Relaxed crystal structures

MnAu (P4/mmm), relaxed in PBE:
{"group": "P4/mmm", "cell": {"a": 3.299, "c": 3.018}, "sites": [["Mn", "1a", 0, 0, 0], ["Au", "1d", 0.5, 0.5, 0.5]]}

MnBe (Pm-3m), relaxed in PBE:
{"group": "Pm-3m", "cell": {"a": 2.709}, "sites": [["Mn", "1a", 0, 0, 0], ["Be", "1b", 0.5, 0.5, 0.5]]}

MnHg (Pm-3m), relaxed in PBE:
{"group": "Pm-3m", "cell": {"a": 3.302}, "sites": [["Mn", "1a", 0, 0, 0], ["Hg", "1b", 0.5, 0.5, 0.5]]}
